Relaxed crystal structures

Mg2MnSnO6 (P63/mcm), relaxed in r2SCAN+U+rVV10:
{"group": "P6_3/mcm", "cell": {"a": 5.053, "c": 10.395}, "sites": [["Mg", "4d", "1/3", "2/3", 0], ["Mn", "2b", 0, 0, 0], ["Sn", "2a", 0, 0, 0.25], ["O", "12k", 0.2996, 0, 0.1079]]}

Mg2MnSnO6 (R3), relaxed in r2SCAN+U+rVV10:
{"group": "R3", "cell": {"a": 5.104, "c": 13.792}, "sites": [["Mg", "3a", 0, 0, 0.362], ["Mg", "3a", 0, 0, 0.6462], ["Mn", "3a", 0, 0, 0.1573], ["Sn", "3a", 0, 0, 0.8545], ["O", "9b", 0.2884, -0.0051, 0.2487], ["O", "9b", 0.3378, 0.2998, 0.0883]]}

Mg2MnSnO6 (R3), relaxed in r2SCAN+U+rVV10:
{"group": "R3", "cell": {"a": 5.101, "c": 13.603}, "sites": [["Mg", "3a", 0, 0, 0.365], ["Mg", "3a", 0, 0, 0.8609], ["Mn", "3a", 0, 0, 0.158], ["Sn", "3a", 0, 0, 0.6519], ["O", "9b", 0.2871, -0.008, 0.2506], ["O", "9b", 0.3401, 0.3021, 0.0887]]}

Mg2MnSnO6 (C2/m), relaxed in r2SCAN+U+rVV10:
{"group": "C2/m", "cell": {"a": 10.254, "b": 5.953, "c": 14.313, "beta": 90.41}, "sites": [["Mg", "2b", 0, 0.5, 0], ["Sn", "4e", 0.25, 0.25, 0], ["Mg", "4i", 0.0058, 0, 0.1338], ["Sn", "4i", 0.6664, 0, 0.1958], ["Mg", "4i", 0.1653, 0, 0.332], ["Mn", "8j", 0.913, 0.2495, 0.3347], ["Mg", "2c", 0, 0, 0.5], ["Mg", "4i", 0.6551, 0, 0.4511], ["O", "4i", 0.3346, 0, 0.07], ["O", "4i", 0.8279, 0, 0.0853], ["O", "8j", 0.0936, 0.2718, 0.092], ["O", "4i", 0.985, 0, 0.2664], ["O", "4i", 0.4885, 0, 0.2647], ["O", "8j", 0.2568, 0.2484, 0.2621], ["O", "4i", 0.3402, 0, 0.4056], ["O", "4i", 0.8431, 0, 0.4092], ["O", "8j", 0.0633, 0.2341, 0.4092]]}

Mg2MnSnO6 (Ibca), relaxed in r2SCAN+U+rVV10:
{"group": "Ibca", "cell": {"a": 9.371, "b": 9.422, "c": 9.577}, "sites": [["Mn", "8b", 0.25, 0.25, 0.25], ["Sn", "8c", 0.4597, 0, 0.25], ["Mg", "8d", 0.25, 0.4593, 0], ["Mg", "8e", 0, 0.25, 0.465], ["O", "16f", 0.384, 0.1636, 0.3785], ["O", "16f", 0.3824, 0.3821, 0.1631], ["O", "16f", 0.1691, 0.3813, 0.3817]]}

Mg2MnSnO6 (R-3), relaxed in r2SCAN+U+rVV10:
{"group": "R-3", "cell": {"a": 5.105, "c": 27.671}, "sites": [["Mg", "6c", 0, 0, 0.0738], ["Mg", "6c", 0, 0, 0.5685], ["Mn", "6c", 0, 0, 0.1713], ["Sn", "6c", 0, 0, 0.6766], ["O", "18f", 0.3139, 0.024, 0.129], ["O", "18f", 0.3003, 0.0008, 0.6242]]}

Mg2MnSnO6 (P-1), relaxed in r2SCAN+U+rVV10:
{"group": "P-1", "cell": {"a": 10.968, "b": 5.49, "c": 5.457, "alpha": 55.66, "beta": 55.63, "gamma": 55.4}, "sites": [["Mn", "2i", 0.8352, 0.1549, 0.1432], ["Sn", "2i", 0.3177, 0.149, 0.1609], ["Mg", "2i", 0.923, 0.3702, 0.3578], ["Mg", "2i", 0.4371, 0.3517, 0.3532], ["O", "2i", 0.028, 0.9479, 0.2273], ["O", "2i", 0.5273, 0.9581, 0.237], ["O", "2i", 0.8784, 0.5361, 0.9459], ["O", "2i", 0.3534, 0.5724, 0.9629], ["O", "2i", 0.7299, 0.2537, 0.5289], ["O", "2i", 0.2192, 0.2071, 0.5898]]}

Mg2MnSnO6 (P-1), relaxed in r2SCAN+U+rVV10:
{"group": "P-1", "cell": {"a": 10.21, "b": 7.482, "c": 5.478, "alpha": 84.49, "beta": 90.11, "gamma": 90.09}, "sites": [["Mn", "2i", 0.1192, 0.4084, 0.5603], ["Mn", "2i", 0.3794, 0.9098, 0.0569], ["Sn", "2i", 0.6305, 0.3963, 0.5489], ["Sn", "2i", 0.8708, 0.8955, 0.0523], ["Mg", "2i", 0.1277, 0.6059, 0.9692], ["Mg", "2i", 0.371, 0.1112, 0.4652], ["Mg", "2i", 0.6209, 0.6094, 0.966], ["Mg", "2i", 0.8779, 0.1068, 0.4686], ["O", "2i", 0.2673, 0.4969, 0.7458], ["O", "2i", 0.5281, 0, 0.2275], ["O", "2i", 0.7859, 0.5108, 0.7262], ["O", "2i", 0.0236, 0.0102, 0.2434], ["O", "2i", 0.0425, 0.641, 0.5887], ["O", "2i", 0.3065, 0.1439, 0.093], ["O", "2i", 0.5453, 0.646, 0.6045], ["O", "2i", 0.7822, 0.144, 0.0997], ["O", "2i", 0.0494, 0.3508, 0.8872], ["O", "2i", 0.3023, 0.8575, 0.3851], ["O", "2i", 0.5597, 0.3328, 0.9075], ["O", "2i", 0.8088, 0.827, 0.4119]]}

Mg2MnSnO6 (P-31c), relaxed in r2SCAN+U+rVV10:
{"group": "P-31c", "cell": {"a": 5.105, "c": 9.307}, "sites": [["Mg", "4f", "1/3", "2/3", 0.5401], ["Mn", "2c", "1/3", "2/3", 0.25], ["Sn", "2a", 0, 0, 0.25], ["O", "12i", 0.0415, 0.3609, 0.1297]]}

Mg2SnGeO6 (R3), no spin, relaxed in r2SCAN+U+rVV10:
{"group": "R3", "cell": {"a": 5.105, "c": 13.796}, "sites": [["Mg", "3a", 0, 0, 0.362], ["Mg", "3a", 0, 0, 0.6468], ["Ge", "3a", 0, 0, 0.1551], ["Sn", "3a", 0, 0, 0.8561], ["O", "9b", 0.2875, -0.0054, 0.249], ["O", "9b", 0.3371, 0.2998, 0.0894]]}

Mg2SnGeO6 (P-31c), no spin, relaxed in r2SCAN+U+rVV10:
{"group": "P-31c", "cell": {"a": 5.109, "c": 9.345}, "sites": [["Mg", "4f", "1/3", "2/3", 0.542], ["Ge", "2c", "1/3", "2/3", 0.25], ["Sn", "2a", 0, 0, 0.25], ["O", "12i", 0.0421, 0.3617, 0.1306]]}
